Relaxed structures: Y3Ti on amorphous ZrO2

The learned potential PET-MAD made the oxide and the electrode by melting and quenching. DFT then relaxed the atoms toward forces of 0.1 eV/Å.

A periodic stack of oxide and electrode (O84Ti11Y31Zr42), relaxed in r2SCAN:
168
Lattice="10.5 0 0 0 10.5 0 0 0 25.3458" pbc="T T T"
O 0.288 5.162 0.108
Zr 7.671 1.582 0.286
O 10.243 7.77 0.269
Zr 3.616 10.259 0.406
Zr 3.436 3.154 0.625
O 6.991 3.673 0.642
Zr 6.346 8.455 0.732
O 9.411 2.61 0.939
O 1.49 2.739 0.975
O 5.565 6.502 1.046
O 6.86 10.405 1.05
O 1.681 10.278 1.471
O 4.484 8.861 1.647
O 9.676 0.102 1.73
O 4.177 1.494 1.712
Zr 0.433 6.235 1.791
O 2.059 7.445 1.787
O 3.373 4.806 1.903
O 8.968 5.6 2.087
Zr 8.11 3.759 2.328
Zr 3.929 6.976 2.344
Zr 0.531 1.68 2.406
O 7.593 8.252 2.406
O 7.253 1.819 2.624
Zr 7.961 10.253 2.861
O 10.174 7.732 3.088
Zr 1.29 9.009 3.23
O 9.771 3.003 3.43
O 2.039 2.631 3.611
Zr 5.082 1.236 3.681
O 1.14 5.389 3.691
Zr 8.357 6.777 3.686
O 7.295 4.838 3.875
O 3.108 8.547 3.904
O 6.135 10.046 3.857
Zr 2.984 4.429 3.998
O 0.936 0.37 4.114
O 4.365 6.115 4.121
O 4.79 3.243 4.277
O 8.79 10.178 4.698
O 3.7 0.738 5.186
Zr 10.176 3.963 5.191
O 7.128 7.599 5.178
O 9.528 6.067 5.269
O 6.384 1.499 5.395
O 0.889 8.516 5.369
Zr 6.493 3.64 5.47
Zr 1.887 1.861 5.566
O 1.754 4.106 5.914
Zr 1.123 6.437 5.932
Zr 5.174 7.045 5.892
Zr 7.077 9.72 5.864
Zr 2.911 9.212 5.978
O 8.395 3.731 6.094
O 10.369 1.984 6.191
O 3.098 7.052 6.267
O 5.052 9.157 6.305
Zr 10.166 10.183 6.276
O 6.168 5.395 6.519
O 1.657 0.12 6.827
O 8.791 8.752 6.987
Y 8.267 6.619 7.076
Y 4.961 1.251 7.152
O 6.274 2.951 7.501
Y 8.536 2.299 7.768
Y 1.818 4.004 8.301
Ti 3.185 7.089 8.272
Ti 4.995 8.903 8.341
Y 5.618 4.718 8.615
Y 7.984 9.643 8.933
Y 2.227 10.293 8.98
Y 0.621 7.129 9.464
Y 8.941 4.77 10.264
Y 4.218 2.352 10.723
Ti 3.351 5.44 10.698
Y 6.135 7.137 10.729
Y 10.181 0.812 10.846
Ti 7.522 2.358 11.549
Ti 6.108 4.464 11.894
Y 3.128 8.286 11.946
Y 1.102 3.522 11.999
Y 9.015 8.115 11.996
Y 6.101 10.188 12.267
Ti 0.726 6.288 12.945
Ti 8.65 4.807 13.168
Y 3.066 1.186 13.77
Y 3.507 4.952 13.848
Y 9.421 1.798 14.159
Y 6.158 6.928 14.242
Y 0.785 9.353 14.401
Y 6.176 2.602 14.502
Ti 9.355 6.961 14.67
Ti 0.113 4.591 14.909
Ti 3.98 9.129 15.117
Y 7.263 9.861 15.436
Y 1.793 6.649 16.213
Y 8.078 4.776 16.51
Y 1.812 2.879 16.599
Ti 8.279 1.562 17.264
Y 5.064 1.245 17.637
Y 4.692 4.684 17.643
Y 9.377 7.851 17.554
Y 1.96 9.997 17.717
Y 5.04 8.118 17.999
O 0.829 6.776 18.361
O 8.787 5.8 18.471
O 7.178 8.036 18.525
O 1.172 2.841 18.704
Zr 0.114 4.788 18.713
O 3.145 1.013 19.032
O 5.118 3.025 19.196
O 3.124 8.681 19.212
O 8.58 1.227 19.342
O 4.603 6.145 19.344
Zr 7.468 9.96 19.259
O 5.452 10.078 19.344
O 0.585 10.429 19.439
Zr 7.283 3.008 19.489
Zr 2.542 6.683 19.611
Zr 3.077 2.952 19.839
O 9.12 8.55 19.866
Zr 10.452 1.831 20.017
Zr 7.943 6.767 20.129
O 1.603 4.873 20.291
O 9.363 3.628 20.394
O 7.006 4.924 20.476
Zr 3.821 10.197 20.538
O 1.274 7.733 21.008
Zr 0.028 9.299 21.076
O 6.306 7.38 21.153
O 1.549 2.444 21.401
O 7.005 2.3 21.545
Zr 5.202 5.664 21.482
O 3.248 6.406 21.643
O 9.871 0.677 21.707
O 3.933 3.939 21.663
O 4.081 1.35 21.759
O 8.985 6.37 21.841
O 7.202 9.818 21.844
O 1.982 10.101 21.761
O 4.206 8.871 22.064
Zr 8.435 4.307 22.244
Zr 1.981 4.77 22.342
Zr 8.11 0.909 22.655
Zr 2.368 8.146 22.727
O 6.39 4.383 22.848
O 10.481 4.56 22.908
Zr 6.055 8.463 22.932
Zr 2.169 1.258 23.013
Zr 5.202 2.628 22.982
O 0.007 8.661 23.183
O 5.205 6.544 23.375
O 1.578 6.453 23.546
O 8.842 2.716 23.596
O 2.131 3.388 23.885
Zr 10.004 6.602 23.899
O 6.476 1.469 24.013
O 8.335 5.362 24.179
O 0.654 1.182 24.296
O 3.695 1.436 24.441
O 2.245 9.511 24.382
O 8.767 0.127 24.49
O 7.261 7.719 24.457
O 4.727 3.932 24.62
O 5.112 9.343 24.568
Zr 0.101 3.268 24.664
Zr 6.363 5.39 24.744
Zr 0.097 9.776 25.118

A periodic stack of oxide and electrode (O84Ti11Y31Zr42), relaxed in r2SCAN:
168
Lattice="10.5 0 0 0 10.5 0 0 0 25.3343" pbc="T T T"
Zr 8.637 9.347 0.036
O 4.183 3.078 0.178
Zr 1.905 5.695 0.16
Zr 4.017 8.359 0.232
O 0.809 0.847 0.284
Zr 8.099 2.531 0.264
Zr 2.258 2.298 0.596
O 5.289 6.777 0.715
O 6.312 1.647 0.881
O 8.805 0.682 0.971
O 6.708 4.238 0.994
O 7.124 9.018 1.39
O 2.092 4.179 1.468
O 0.353 6.294 1.494
O 8.209 6.646 1.491
O 2.796 7.095 1.499
Zr 5.2 3.277 1.948
O 9.781 8.983 1.907
O 4.052 1.235 1.983
O 9.047 2.905 2.13
Zr 9.299 5.005 2.134
Zr 5.821 10.462 2.074
Zr 10.438 0.55 2.246
O 4.422 8.969 2.394
O 1.54 1.896 2.583
O 4.28 4.939 2.731
Zr 0.97 7.723 2.781
O 1.543 9.747 2.92
Zr 4.385 6.922 3.064
Zr 8.02 8.172 3.053
O 6.394 2.454 3.438
O 6.423 6.9 3.378
Zr 2.329 4.312 3.537
O 0.319 4.469 3.465
Zr 2.923 0.647 3.64
O 7.115 10.064 3.638
O 2.313 6.53 3.932
O 3.71 2.803 4.002
O 8.234 4.723 3.967
O 9.843 7.245 3.994
O 9.677 0.927 4.074
Zr 8.404 2.552 4.155
O 4.772 0.366 4.814
O 4.624 6.546 5.126
O 7.592 8.168 5.217
Zr 5.267 2.424 5.271
Zr 6.699 6.018 5.263
O 2.07 1.227 5.495
Y 10.207 5.034 5.484
O 1.985 4.449 5.595
Zr 6.901 10.051 5.73
O 7.192 1.621 5.762
O 9.466 3.027 5.815
O 5.993 4.212 5.901
Zr 9.513 8.086 6.226
Zr 0.306 0.313 6.267
Zr 2.836 6.323 6.317
O 8.499 6.052 6.361
O 0.806 6.918 6.623
Zr 3.496 10.4 6.568
O 8.721 10.124 6.735
O 3.323 8.355 6.821
O 4.354 2.086 7.131
Y 2.17 2.968 7.248
O 5.557 9.932 7.281
Y 8.597 2.186 7.653
Ti 1.516 8.748 7.733
Y 5.262 4.241 8.072
Y 5.128 7.942 8.242
Y 8.176 5.934 8.504
Ti 0.57 6.564 8.624
Y 9.128 9.286 9.109
Y 5.291 0.915 9.222
Ti 2.761 5.384 9.282
Y 0.977 0.969 9.816
Ti 0.022 4.039 9.77
Ti 7.566 3.532 10.326
Y 2.894 8.629 10.823
Ti 8.247 1.098 10.924
Y 5.105 5.704 11.187
Y 3.195 3.015 11.364
Y 6.666 9.03 11.589
Y 1.185 5.982 11.771
Y 8.41 6.261 11.884
Ti 6.35 2.405 12.413
Y 10.318 9.335 12.617
Y 9.502 3.175 12.823
Y 4.388 0.214 13.03
Ti 5.443 7.263 13.797
Ti 6.495 4.798 13.862
Y 7.827 0.491 14.273
Y 3.326 4.752 14.385
Y 1.561 1.54 14.497
Y 0.022 6.053 14.937
Ti 7.807 7.204 14.932
Y 2.512 8.477 14.875
Ti 5.343 2.305 15.194
Y 8.236 3.637 16.15
Y 5.641 9.296 16.071
Y 5.612 5.845 16.581
Y 10.155 10.411 17.184
Y 1.29 3.627 17.307
Y 3.358 0.577 17.802
Zr 6.54 1.346 17.986
Y 2.7 6.896 18.016
Y 9.137 7.065 18.128
O 7.662 3.084 18.225
O 8.262 0.26 18.357
O 5.48 9.986 18.463
O 4.863 6.138 18.681
O 2.342 4.849 18.933
O 4.828 2.163 19.01
Zr 5.547 8.102 19.244
O 0.333 0.072 19.346
O 0.056 3.333 19.27
O 0.886 7.188 19.326
Zr 4.348 4.2 19.553
O 7.712 7.879 19.707
O 9.07 5.461 19.774
O 2.826 0.407 20.027
Zr 8.506 3.415 19.987
Zr 0.687 5.277 20.114
O 3.515 7.979 20.053
Zr 8.892 9.838 20.083
Zr 1.579 9.067 20.169
O 6.612 4.784 20.369
Zr 1.025 1.772 20.484
O 2.819 2.971 20.739
O 9.273 1.541 20.824
Zr 4.431 1.567 21.021
O 6.61 2.134 21.116
Zr 7.618 6.338 21.241
O 10.205 8.682 21.166
O 5.845 7.672 21.419
O 4.243 5.164 21.514
O 7.556 10.008 21.605
O 1.803 6.074 21.683
O 0.649 3.787 21.814
O 8.332 3.783 22.053
Zr 3.725 7.144 22.053
O 1.144 0.755 22.188
Zr 5.988 3.9 22.218
O 9.388 6.206 22.243
O 2.098 8.606 22.24
Zr 8.005 1.446 22.51
O 5.152 0.338 22.624
Zr 2.609 4.171 22.613
O 4.261 2.816 22.838
Zr 0.359 7.546 22.803
Zr 6.301 9.169 23.066
O 6.715 5.624 23.173
Zr 9.868 4.293 23.424
O 4.602 8.121 23.584
O 6.707 2.609 23.811
O 9.336 2.298 23.926
O 3.174 5.827 23.858
Zr 1.466 10.325 23.945
O 10.198 9.078 24.014
O 7.566 0.093 24.073
O 0.415 6.027 24.164
O 7.509 7.946 24.262
O 1.526 3.667 24.354
O 3.027 1.005 24.453
Zr 5.032 1.449 24.462
O 2.196 8.664 24.863
O 8.968 4.512 25.297
Zr 6.946 6.091 25.272
O 5.177 10.019 25.306

A periodic stack of oxide and electrode (O84Ti11Y31Zr42), relaxed in r2SCAN:
168
Lattice="10.5 0 0 0 10.5 0 0 0 25.0632" pbc="T T T"
O 2.397 0.265 0.148
Zr 9.692 4.22 0.081
Zr 3.409 7.393 0.143
Zr 8.795 8.854 0.142
O 6.125 0.902 0.243
Zr 6.609 5.758 0.383
O 1.048 2.797 0.528
O 4.553 9.111 0.626
O 8.444 2.599 0.761
O 7.26 7.708 0.821
O 1.648 8.178 0.763
O 10.284 10.491 0.856
O 4.782 6.226 1.148
Zr 5.255 2.701 1.203
O 0.623 5.166 1.157
O 3.363 3.787 1.473
O 8.34 5.342 1.542
O 9.71 7.809 1.594
O 7.891 10.053 1.804
Zr 1.721 9.926 1.911
Zr 5.843 9.932 2.111
O 4.747 1.188 2.349
Zr 9.187 1.2 2.315
O 5.912 4.325 2.325
Zr 0.83 6.758 2.336
O 2.962 7.011 2.447
Zr 1.426 3.238 2.618
O 9.842 3.274 2.751
O 0.853 1.129 2.9
Zr 4.067 5.324 2.888
Zr 8.145 7.347 2.925
O 7.363 2.106 3.033
O 3.542 9.73 3.043
Zr 7.941 4.036 3.166
O 6.22 8.26 3.289
O 1.145 8.657 3.429
O 1.896 5.022 3.591
O 9.987 6.522 3.844
O 2.934 2.585 3.881
O 7.344 5.828 4.03
O 5.985 0.093 4.247
O 9.102 0.694 4.255
Zr 3.038 8.142 4.273
Zr 4.027 1.026 4.377
O 4.232 6.322 4.606
O 8.379 8.287 4.789
O 5.465 2.603 4.979
O 2.345 0.029 5.177
Zr 0.485 0.967 5.167
Zr 7.37 1.593 5.172
O 8.142 3.61 5.224
O 0.631 3.084 5.298
Zr 6.446 8.88 5.303
O 1.748 7.13 5.59
Zr 1.304 4.991 5.695
Zr 10.194 7.728 5.704
O 4.287 8.727 5.825
Zr 7.656 5.62 6.129
O 0.109 9.628 6.215
O 9.885 5.571 6.348
O 4.237 1.115 6.617
Zr 4.495 3.237 6.613
O 7.224 10.334 6.57
O 6.467 7.334 6.669
O 5.815 4.836 6.836
O 2.997 4.777 6.884
Y 4.368 6.636 6.878
Y 9.562 3.201 7.038
Y 2.809 10.083 7.285
Y 9.263 10.482 7.718
Y 5.951 0.884 8.21
Ti 9.571 5.894 8.497
Y 7.278 7.895 8.686
Y 6.647 4.224 8.913
Y 2.291 4.952 9.175
Y 1.024 1.869 9.371
Ti 8.707 2.118 10.25
Ti 5.136 9.375 10.274
Y 3.947 1.924 10.93
Ti 10.183 4.362 10.863
Ti 0.303 6.675 11.019
Y 2.154 9.316 11.045
Y 4.735 6.536 11.099
Y 9.344 9.458 11.122
Ti 6.775 0.568 11.156
Ti 8.074 6.301 11.304
Y 6.803 3.628 12.063
Y 0.57 1.785 12.476
Ti 6.809 8.529 12.578
Ti 4.815 10.053 12.825
Y 2.32 4.635 12.985
Y 8.037 0.759 13.867
Y 9.439 7.584 13.868
Y 9.47 4.313 13.966
Y 2.899 7.767 13.971
Ti 2.834 0.323 14.076
Y 6.232 5.995 14.238
Y 4.996 2.295 14.414
Ti 0.567 10.096 14.42
Y 1.467 2.514 15.932
Y 5.396 9.326 15.91
Y 4.164 5.007 16.528
Y 0.802 6.336 16.507
Y 7.583 3.419 16.878
Y 9.007 9.813 16.895
Y 7.682 6.937 17.276
Y 2.172 9.866 17.286
Y 4.629 1.813 17.794
O 4.417 9.562 18.032
O 0.998 4.849 18.074
O 2.01 7.726 18.12
O 0.198 9.773 18.35
O 7.75 5.119 18.59
O 8.759 2.71 18.736
O 3.829 5.553 18.727
O 6.035 7.38 18.866
O 8.378 0.182 19.242
Zr 10.239 1.187 19.173
Zr 2.404 3.848 19.214
Zr 9.677 4.678 19.15
Zr 3.87 7.692 19.174
Zr 0.363 7.878 19.343
Zr 6.654 9.51 19.311
Zr 5.881 5.288 19.393
O 5.888 0.981 19.706
O 3.547 2.262 19.777
O 0.591 2.995 19.863
O 2.393 10.14 20.097
O 9.963 6.329 20.447
Zr 7.585 2.099 20.498
O 6.064 3.752 20.634
O 4.837 9.026 20.603
Zr 4.062 0.569 20.687
O 2.158 7.456 20.725
O 10.489 9.036 20.938
O 4.623 6.444 21.04
O 7.504 8.698 21.067
O 9.691 1.32 21.223
O 8.949 4.036 21.177
O 1.839 4.657 21.212
O 7.109 6.067 21.619
Zr 0.224 3.279 21.919
Zr 1.9 9.217 21.892
Zr 8.945 9.914 21.931
Zr 5.892 7.871 22.113
Zr 2.965 5.995 22.171
Zr 9.027 6.088 22.302
O 3.288 0.23 22.511
O 6.876 2.517 22.505
Zr 6.053 4.459 22.608
O 4.065 4.257 22.754
O 1.719 2.435 23.097
O 0.481 10.03 23.105
O 3.092 8.006 23.164
O 5.697 9.544 23.181
O 0.044 4.927 23.281
O 8.954 7.89 23.343
O 9.657 2.47 23.671
O 5.612 6.485 23.699
O 8.456 10.462 23.886
O 8.095 5.125 23.96
Zr 7.645 1.771 24.139
Zr 4.376 0.111 24.283
Zr 0.69 1.067 24.334
O 2.672 5.695 24.267
Zr 2.745 3.639 24.418
O 4.086 2.178 24.597
O 6.128 3.8 24.705
